Relaxed point defects in Cs2MgSe2 (Ibam)

Each is one defect in a periodic cell, named by the atoms that it adds and removes. Nearby atoms may have rearranged, and its site needn't be the most stable one. Unless it was free, the lattice is the bulk crystal's, which may come from another functional.

Cs in place of one Se atom (Cs21Mg10Se19, charge +1), loosely relaxed in r2SCAN+rVV10:
50
Lattice="-3.7887 7.1637 10.1136 3.7887 7.1637 -10.1136 -11.3661 7.1637 -3.3712" pbc="T T T"
Mg -7.436 14.365 -11.896
Cs 1.082 9.127 -10.055
Cs -2.582 11.991 -10.065
Se -6.162 12.842 -10.147
Se -8.804 15.729 -10.118
Mg -7.515 14.212 -8.445
Cs -8.668 9.242 -6.88
Cs -9.767 16.737 -6.874
Se -5.137 8.455 -6.735
Cs -1.158 9.156 -6.696
Cs -4.922 12.055 -6.737
Se -8.927 12.802 -6.749
Se -6.124 15.557 -6.714
Mg -3.764 7.04 -5.063
Mg -7.511 14.165 -5.048
Cs -1.474 4.582 -3.575
Se -5.128 5.597 -3.383
Cs -6.295 9.087 -3.371
Se -6.234 12.695 -3.353
Se -8.756 15.733 -3.379
Se -2.44 8.451 -3.311
Cs -2.549 12.122 -3.279
Cs -4.992 16.304 -3.333
Cs -8.708 19.271 -3.327
Cs -9.759 11.265 -3.186
Mg -7.576 14.179 -1.694
Mg -3.829 6.973 -1.644
Cs 0.105 7.045 -1.429
Cs -10.135 16.388 -0.077
Se -5.192 8.389 0.04
Cs -5.067 12.054 0.02
Cs -12.527 12.187 0.01
Se -8.967 12.785 -0.025
Se -1.443 12.968 0.046
Se -6.214 15.573 0.006
Se -2.532 5.515 0.063
Cs -8.69 9.155 0.17
Cs -1.721 9.62 0.211
Mg -7.595 14.211 1.677
Mg -3.827 6.992 1.76
Se -6.224 12.782 3.347
Se -2.481 8.506 3.397
Cs -6.344 9.132 3.445
Cs -10.078 12.04 3.38
Cs -2.576 12.24 3.391
Se -5.111 5.595 3.494
Se -13.607 13.027 3.488
Mg -3.753 7.065 5.152
Se -5.184 8.386 6.835
Mg -3.649 7.24 8.624

Cs in place of one Se atom (Cs21Mg10Se19, charge +3), loosely relaxed in r2SCAN+rVV10:
50
Lattice="-3.7887 7.1637 10.1136 3.7887 7.1637 -10.1136 -11.3661 7.1637 -3.3712" pbc="T T T"
Mg -7.857 13.992 -11.487
Se -6.058 13.005 -10.12
Mg -7.566 14.373 -8.383
Cs -8.677 9.343 -6.954
Se -5.126 8.643 -6.796
Se 2.487 8.633 -6.805
Cs -1.255 9.28 -6.77
Cs -4.952 12.308 -6.812
Se -8.943 12.88 -6.81
Se -6.337 15.833 -6.661
Mg -3.835 7.127 -5.12
Mg -7.631 14.295 -5.073
Cs -5.617 9.848 -3.622
Cs -8.936 18.744 -3.607
Cs 1.14 9.264 -3.456
Cs -2.555 12.156 -3.485
Cs -1.253 5.096 -3.355
Se -5.316 5.8 -3.42
Se -2.415 8.494 -3.399
Cs -10.317 12.176 -3.405
Se -6.088 13.125 -3.395
Se -9.204 15.456 -3.415
Cs -4.967 16.543 -3.386
Cs -7.976 7.634 -2.311
Mg -3.88 7.13 -1.719
Mg -7.617 14.329 -1.719
Se -5.35 8.537 -0.085
Se -9.08 13.018 -0.064
Cs -10.177 16.51 -0.07
Cs -2.73 2.115 -0.004
Se -2.544 5.728 -0.026
Cs -1.321 9.246 -0.042
Cs -5.015 12.187 -0.012
Se -1.232 12.943 -0.018
Se -6.21 15.686 -0.048
Cs -6.263 4.828 0.108
Cs -8.873 9.695 0.498
Mg -3.891 7.188 1.645
Mg -7.628 14.333 1.628
Cs -1.283 5.092 3.323
Se -2.471 8.628 3.279
Cs -10.192 12.284 3.318
Se -6.334 12.84 3.314
Se -5.156 5.78 3.421
Se -13.697 12.996 3.356
Cs -6.413 9.253 3.456
Cs -2.846 12.134 3.476
Mg -3.757 7.248 5.003
Se -5.049 8.69 6.804
Mg -3.986 6.942 8.164

Cs in place of one Se atom (Cs21Mg10Se19, charge -1), relaxed in r2SCAN+rVV10:
50
Lattice="-3.7887 7.1637 10.1136 3.7887 7.1637 -10.1136 -11.3661 7.1637 -3.3712" pbc="T T T"
Mg -7.55 14.776 -11.8
Cs 1.037 9.176 -10.109
Se -6.238 12.957 -10.033
Mg -7.676 14.287 -8.363
Se -5.116 8.559 -6.674
Cs -1.317 9.27 -6.73
Cs -5.012 12.253 -6.691
Se -6.33 15.755 -6.658
Se -8.916 12.792 -6.646
Se 2.1 8.426 -6.527
Mg -3.796 6.996 -5.055
Mg -7.664 14.297 -4.993
Cs -1.049 4.772 -3.386
Se -5.451 5.882 -3.403
Se -2.192 8.206 -3.377
Cs -8.161 8.521 -3.381
Cs -5.052 9.905 -3.393
Cs -5.134 16.598 -3.355
Cs -9.315 19.205 -3.385
Cs 1.193 9.317 -3.296
Cs -10.299 11.997 -3.33
Cs -2.248 12.225 -3.302
Se -6.169 13.071 -3.296
Se -9.113 15.636 -3.322
Mg -3.818 6.99 -1.734
Mg -7.684 14.3 -1.637
Se -2.519 5.586 -0.051
Se -5.123 8.549 -0.104
Cs -6.492 4.993 -0.04
Cs -1.312 9.268 -0.033
Cs -4.981 12.247 0.035
Se -9.053 12.886 0.037
Se -1.379 13.016 -0.009
Se -6.334 15.731 0.033
Cs -10.129 16.498 -0.029
Cs -8.727 9.295 0.28
Mg -3.825 7.074 1.607
Mg -7.644 14.261 1.711
Cs -12.441 16.425 3.039
Se -2.443 8.512 3.245
Cs -1.287 4.828 3.31
Se -5.213 5.707 3.284
Cs -6.374 9.26 3.3
Cs -2.52 12.168 3.296
Se -6.265 12.797 3.344
Se -13.831 12.974 3.291
Cs -10.315 12.19 3.373
Mg -3.844 7.161 4.967
Se -5.497 8.433 6.507
Mg -3.733 7.709 8.421

Cs in place of one Se atom (Cs21Mg10Se19, charge -3), relaxed in r2SCAN+rVV10:
50
Lattice="-3.7887 7.1637 10.1136 3.7887 7.1637 -10.1136 -11.3661 7.1637 -3.3712" pbc="T T T"
Mg -7.554 14.92 -11.898
Cs 0.979 9.232 -10.137
Se -6.199 12.995 -10.1
Mg -7.641 14.349 -8.434
Cs -8.614 9.375 -7.047
Cs -1.311 9.331 -6.732
Cs -5.004 12.269 -6.734
Se -8.908 12.873 -6.729
Se -6.297 15.759 -6.685
Se -5.131 8.533 -6.615
Se 2.087 8.495 -6.542
Mg -3.672 7.062 -5.029
Mg -7.659 14.306 -5.017
Cs -7.989 7.588 -3.519
Se -5.03 5.665 -3.39
Se -2.213 8.409 -3.352
Cs -5.407 9.927 -3.352
Cs -10.072 11.699 -3.363
Cs -5.177 16.553 -3.356
Cs -9.891 18.948 -3.376
Cs -1.055 4.81 -3.319
Cs 1.218 9.351 -3.294
Cs -2.368 12.257 -3.289
Se -6.075 13.186 -3.321
Se -9.166 15.538 -3.328
Mg -3.687 7.017 -1.709
Mg -7.695 14.277 -1.645
Cs -6.467 5.005 -0.135
Se -5.124 8.482 -0.11
Cs -12.572 12.06 -0.052
Se -2.382 5.643 0.009
Cs -1.389 9.25 -0.001
Cs -5.122 12.178 0.021
Se -1.688 13.012 0.018
Se -6.385 15.76 0.045
Cs -10.111 16.501 -0.01
Se -9.045 12.915 0.09
Cs -8.674 9.35 0.231
Mg -3.812 7.052 1.631
Mg -7.64 14.28 1.749
Se -5.2 5.713 3.31
Se -2.48 8.554 3.271
Cs -6.333 9.342 3.265
Cs -2.524 12.225 3.33
Se -6.141 12.903 3.344
Se -13.793 13.035 3.344
Cs -10.272 12.167 3.486
Mg -3.848 7.19 5.018
Se -5.564 8.471 6.47
Mg -3.728 7.925 8.443

Cs in place of one Se atom (Cs21Mg10Se19, charge +2, atomic moments summing to 0.2 μB), relaxed in r2SCAN+rVV10:
50
Lattice="-3.7887 7.1637 10.1136 3.7887 7.1637 -10.1136 -11.3661 7.1637 -3.3712" pbc="T T T"
Mg -7.57 14.189 -11.719
Cs 1.068 9.173 -10.052
Se -6.131 12.83 -10.135
Se -8.777 15.743 -10.126
Mg -7.497 14.212 -8.421
Cs -8.649 9.258 -6.891
Cs -9.759 16.775 -6.915
Se -5.146 8.464 -6.737
Cs -1.166 9.153 -6.688
Cs -4.909 12.049 -6.746
Se -8.909 12.81 -6.743
Se -6.115 15.575 -6.726
Mg -3.782 7.05 -5.064
Mg -7.481 14.187 -5.05
Cs -1.552 4.595 -3.543
Se -5.15 5.624 -3.371
Cs -6.233 9.129 -3.367
Se -6.224 12.713 -3.353
Se -8.756 15.725 -3.381
Se -2.455 8.465 -3.316
Cs -2.631 12.082 -3.347
Cs -5.002 16.329 -3.336
Cs -8.68 19.239 -3.32
Cs -9.699 11.341 -3.185
Mg -7.546 14.206 -1.682
Mg -3.829 6.985 -1.637
Cs 0.047 7.03 -1.469
Cs -10.136 16.36 -0.073
Se -5.192 8.396 0.049
Cs -5.068 12.063 0.031
Cs -12.504 12.21 -0.002
Se -8.942 12.789 -0.034
Se -1.386 12.974 0.047
Se -6.192 15.587 0.017
Cs -6.342 4.826 0.068
Se -2.51 5.535 0.065
Cs -8.68 9.18 0.184
Cs -1.727 9.611 0.209
Mg -7.591 14.226 1.681
Mg -3.821 6.998 1.76
Se -2.475 8.517 3.402
Cs -6.341 9.134 3.436
Cs -10.043 12.034 3.37
Se -6.239 12.783 3.355
Se -5.091 5.589 3.498
Cs -2.657 12.189 3.456
Se -13.565 13.038 3.484
Mg -3.741 7.065 5.126
Se -5.174 8.392 6.832
Mg -3.786 7.042 8.444

Mg in place of one Se atom (Cs20Mg11Se19, charge +2), relaxed in r2SCAN+rVV10:
50
Lattice="-3.7887 7.1637 10.1136 3.7887 7.1637 -10.1136 -11.3661 7.1637 -3.3712" pbc="T T T"
Mg -7.837 13.925 -11.529
Se -6.081 12.95 -10.12
Mg -7.54 14.358 -8.421
Cs -8.633 9.361 -6.907
Se 2.476 8.581 -6.85
Cs -4.967 12.203 -6.794
Se -8.963 12.961 -6.791
Se -6.174 15.747 -6.76
Se -5.127 8.605 -6.746
Cs -1.23 9.305 -6.732
Mg -3.794 7.162 -5.058
Mg -7.549 14.344 -5.094
Cs -2.729 12.085 -3.503
Se -5.195 5.795 -3.357
Se -2.401 8.548 -3.354
Cs 1.196 9.323 -3.408
Cs -6.186 9.384 -3.358
Cs -10.258 12.607 -3.413
Se -6.188 12.943 -3.411
Se -8.91 15.776 -3.414
Cs -4.985 16.508 -3.402
Cs -8.675 19.248 -3.364
Cs -1.274 5.058 -3.333
Mg -10.322 8.829 -3.341
Mg -3.801 7.158 -1.659
Mg -7.55 14.34 -1.717
Se -8.949 12.933 -0.057
Cs -10.09 16.489 -0.051
Cs -2.785 2.109 -0.006
Cs -6.301 5.011 0.046
Se -2.464 5.7 0.021
Se -5.132 8.584 0.043
Cs -1.21 9.272 -0.001
Cs -12.522 12.186 -0.004
Cs -5.042 12.182 -0.004
Se -1.368 12.897 -0.014
Se -6.221 15.738 -0.014
Cs -8.651 9.362 0.17
Mg -3.777 7.154 1.714
Mg -7.594 14.329 1.668
Se -5.129 5.772 3.45
Se -2.334 8.552 3.357
Cs -6.351 9.268 3.441
Cs -10.078 12.182 3.351
Se -13.632 12.942 3.378
Se -6.256 12.889 3.365
Cs -2.799 12.071 3.513
Mg -3.695 7.183 5.042
Se -5.021 8.617 6.841
Mg -4.002 6.784 8.162

Mg in place of one Se atom (Cs20Mg11Se19, charge +4), relaxed in r2SCAN+rVV10:
50
Lattice="-3.7887 7.1637 10.1136 3.7887 7.1637 -10.1136 -11.3661 7.1637 -3.3712" pbc="T T T"
Mg -7.735 14.144 -11.736
Se -6.125 13.121 -10.19
Mg -7.294 14.256 -8.289
Se 2.497 9.077 -7.634
Cs -8.659 9.364 -6.798
Cs -1.249 9.469 -6.833
Se -8.834 12.962 -6.84
Se -6.148 15.87 -6.78
Se -5.157 8.553 -6.735
Cs -4.942 12.094 -6.733
Mg -3.678 7.144 -5.148
Mg -7.462 14.395 -5.086
Cs -1.052 5.162 -3.511
Se -5.087 5.732 -3.465
Cs 1.259 9.344 -3.463
Cs -9.855 12.14 -3.496
Se -9.051 15.599 -3.499
Se -2.33 8.476 -3.365
Cs -6.1 9.316 -3.415
Se -6.037 13.047 -3.356
Cs -2.568 11.938 -3.335
Cs -4.855 16.568 -3.317
Cs -8.585 19.024 -3.335
Se -0.799 2.1 -1.825
Mg -3.729 7.014 -1.754
Mg -7.598 14.406 -1.75
Cs -5.474 11.716 -0.061
Se -8.847 12.881 -0.071
Se -6.603 16.07 -0.093
Cs -10.168 16.581 -0.077
Cs -6.401 5.121 0.011
Se -5.051 8.374 -0.019
Cs -1.179 9.021 -0.002
Cs -8.697 9.336 0.011
Se -0.938 12.52 0.038
Cs -3.593 14.755 -0.015
Se -2.395 5.523 0.114
Cs -12.234 12.428 0.114
Mg -1.577 3.175 0.3
Mg -7.598 14.419 1.612
Mg -3.812 7.069 1.766
Se -6.011 13.069 3.185
Se -2.458 8.586 3.403
Cs -6.329 9.402 3.372
Cs -2.564 12.065 3.375
Cs -10.074 12.255 3.366
Se -13.717 13.051 3.429
Se -5.288 5.866 3.525
Mg -3.568 6.963 4.912
Mg -3.825 6.925 8.467

Mg in place of one Se atom (Cs20Mg11Se19, charge -2, atomic moments summing to 0.3 μB), relaxed in r2SCAN+rVV10:
50
Lattice="-3.7887 7.1637 10.1136 3.7887 7.1637 -10.1136 -11.3661 7.1637 -3.3712" pbc="T T T"
Mg -7.567 14.5 -11.662
Se -6.332 12.837 -9.922
Mg -7.666 14.309 -8.3
Cs -8.67 9.331 -6.969
Se -5.071 8.583 -6.726
Cs -1.263 9.343 -6.704
Cs -5.029 12.209 -6.653
Se -6.256 15.8 -6.69
Se -8.944 12.917 -6.557
Se 2.095 8.352 -6.514
Mg -3.745 7.101 -5.056
Mg -7.55 14.388 -4.961
Se -5.223 5.788 -3.421
Se -2.331 8.451 -3.364
Mg -9.918 8.994 -3.396
Cs -6.156 9.501 -3.399
Cs -2.522 12.098 -3.375
Cs -8.942 19.554 -3.374
Cs -1.123 4.784 -3.297
Cs -10.327 12.602 -3.29
Se -6.068 13.089 -3.295
Se -8.857 15.881 -3.279
Cs -5.026 16.577 -3.34
Cs 1.169 9.259 -3.216
Mg -3.808 7.113 -1.733
Mg -7.533 14.378 -1.62
Cs -6.511 5.037 -0.117
Se -2.536 5.632 -0.075
Se -5.095 8.609 -0.057
Cs -2.558 2.013 -0.03
Cs -1.218 9.315 -0.011
Cs -4.905 12.239 0.018
Se -1.332 12.908 -0.011
Se -8.948 12.966 0.043
Cs -10.14 16.446 -0.015
Se -6.172 15.754 0.073
Cs -8.698 9.332 0.165
Mg -3.815 7.094 1.591
Mg -7.538 14.307 1.719
Cs -1.21 4.732 3.225
Se -5.278 5.725 3.197
Se -2.393 8.444 3.259
Cs -6.398 9.284 3.27
Cs -2.53 12.092 3.405
Cs -10.316 12.289 3.387
Se -6.163 12.864 3.377
Mg -3.859 7.066 4.9
Se -2.555 5.603 6.524
Se -5.426 8.361 6.481
Mg -3.737 7.31 8.252

Mg in place of one Se atom (Cs20Mg11Se19, charge +3, atomic moments summing to 0.2 μB), loosely relaxed in r2SCAN+rVV10:
50
Lattice="-3.7887 7.1637 10.1136 3.7887 7.1637 -10.1136 -11.3661 7.1637 -3.3712" pbc="T T T"
Mg -7.431 14.283 -11.954
Se -6.147 13.081 -10.14
Mg -7.272 14.21 -8.245
Cs -1.218 9.499 -6.819
Se -8.844 12.963 -6.789
Se -5.164 8.533 -6.728
Cs -8.683 9.362 -6.75
Cs -4.914 12.081 -6.658
Se -6.153 15.861 -6.746
Mg -3.654 7.142 -5.151
Mg -7.472 14.39 -5.046
Cs -1.02 5.19 -3.556
Se -5.026 5.697 -3.476
Se -9.071 15.589 -3.464
Se -2.327 8.511 -3.382
Cs -6.166 9.249 -3.405
Cs 1.252 9.388 -3.405
Cs -9.882 12.09 -3.443
Se -6.076 13.005 -3.332
Cs -4.851 16.52 -3.273
Cs -8.593 19.079 -3.343
Cs -2.485 12.072 -3.222
Mg -3.684 7.001 -1.761
Mg -7.613 14.39 -1.73
Cs -5.526 11.657 -0.082
Se -6.614 16.059 -0.083
Cs -10.189 16.571 -0.061
Cs -6.403 5.139 -0.003
Se -5.052 8.338 -0.029
Cs -1.207 9.066 0.005
Cs -8.722 9.293 -0.014
Se -0.931 12.529 0.027
Se -8.881 12.882 -0.036
Mg -1.624 3.093 0.055
Se -2.347 5.526 0.068
Cs -12.328 12.402 0.108
Cs -3.587 14.591 0.185
Mg -7.598 14.41 1.623
Mg -3.784 7.063 1.761
Se -1.266 1.941 2.299
Se -5.969 13.09 3.17
Cs -2.412 12.156 3.306
Se -2.469 8.606 3.407
Cs -6.32 9.424 3.419
Cs -10.119 12.267 3.381
Se -13.727 13.083 3.446
Se -5.262 5.874 3.518
Mg -3.597 7.02 4.971
Se -5.075 9.102 7.939
Mg -3.649 7.118 8.636

Mg in place of one Se atom (Cs20Mg11Se19, charge -3, atomic moments summing to 0.1 μB), relaxed in r2SCAN+rVV10:
50
Lattice="-3.7887 7.1637 10.1136 3.7887 7.1637 -10.1136 -11.3661 7.1637 -3.3712" pbc="T T T"
Mg -7.567 14.476 -11.77
Se -6.33 12.823 -9.937
Mg -7.656 14.321 -8.334
Cs -8.687 9.338 -6.94
Se -5.054 8.593 -6.724
Cs -1.249 9.345 -6.693
Cs -5.047 12.211 -6.652
Se -6.243 15.816 -6.712
Se -8.923 12.949 -6.568
Se 2.087 8.34 -6.536
Mg -3.739 7.104 -5.05
Mg -7.532 14.417 -4.967
Se -5.22 5.791 -3.432
Se -2.305 8.417 -3.354
Mg -9.898 9.097 -3.404
Cs -6.123 9.568 -3.398
Cs -2.525 12.068 -3.362
Cs -8.932 19.625 -3.372
Cs -1.095 4.755 -3.271
Cs -10.373 12.733 -3.3
Se -6.022 13.152 -3.302
Se -8.789 15.944 -3.275
Cs -5.005 16.602 -3.332
Cs 1.177 9.25 -3.206
Mg -3.824 7.108 -1.734
Mg -7.515 14.396 -1.62
Cs -12.559 11.879 -0.167
Cs -6.522 5.019 -0.13
Se -2.61 5.584 -0.074
Cs -2.527 1.976 -0.037
Se -5.115 8.586 -0.05
Cs -1.204 9.248 0
Cs -4.963 12.202 0.012
Se -1.418 12.764 -0.004
Se -8.943 12.993 0.049
Cs -10.163 16.445 -0.026
Cs -8.712 9.336 0.124
Se -6.148 15.753 0.088
Mg -3.838 7.076 1.6
Mg -7.528 14.315 1.724
Se -5.3 5.719 3.21
Se -2.412 8.423 3.269
Cs -6.394 9.285 3.265
Cs -2.523 12.077 3.405
Cs -10.326 12.302 3.388
Se -6.163 12.86 3.387
Mg -3.864 7.046 4.927
Se -2.563 5.57 6.532
Se -5.44 8.334 6.491
Mg -3.736 7.288 8.349

Mg in place of one Cs atom (Cs19Mg11Se20, charge +1), relaxed in r2SCAN+rVV10:
50
Lattice="-3.7887 7.1637 10.1136 3.7887 7.1637 -10.1136 -11.3661 7.1637 -3.3712" pbc="T T T"
Mg -7.638 14.3 -11.738
Se -6.408 12.813 -9.963
Mg -7.698 14.347 -8.341
Cs -1.181 9.216 -6.865
Se -5.207 8.566 -6.676
Se 2.387 8.576 -6.68
Cs -4.862 12.163 -6.71
Se -6.287 15.638 -6.653
Cs -8.853 9.431 -6.584
Se -9.423 13.053 -6.454
Mg -3.766 7.187 -5.043
Mg -7.636 14.251 -4.978
Mg -10.761 13.692 -4.307
Cs -1.435 4.748 -3.604
Cs 1.199 9.525 -3.478
Se -2.283 8.58 -3.426
Cs -2.569 12.185 -3.399
Se -6.201 12.922 -3.363
Se -5.033 5.714 -3.274
Se -9.985 8.484 -3.282
Cs -6.411 9.308 -3.305
Se -9.289 15.517 -3.348
Cs -4.938 16.36 -3.299
Cs -8.752 19.302 -3.306
Mg -3.597 7.208 -1.738
Mg -7.707 14.162 -1.662
Se -1.776 6.031 -0.143
Se -6.365 15.775 -0.088
Cs -2.378 2.372 0.007
Cs -6.467 5.093 0.005
Se -5 8.486 -0.005
Cs -8.843 9.285 -0.007
Cs -12.392 12.182 -0.05
Cs -5.076 12.192 0.009
Se -1.561 13.112 0.019
Cs -1.361 9.686 0.067
Se -8.933 12.815 0.096
Cs -10.216 16.368 0.098
Mg -3.576 7.2 1.686
Mg -7.634 14.354 1.693
Se -4.916 5.655 3.249
Cs -6.36 9.219 3.309
Se -6.26 12.912 3.339
Se -2.381 8.631 3.416
Cs -2.68 12.232 3.407
Se -13.67 12.995 3.435
Cs -10.108 12.147 3.456
Mg -3.69 7.114 5.048
Se -5.18 8.446 6.696
Mg -3.785 7.156 8.465
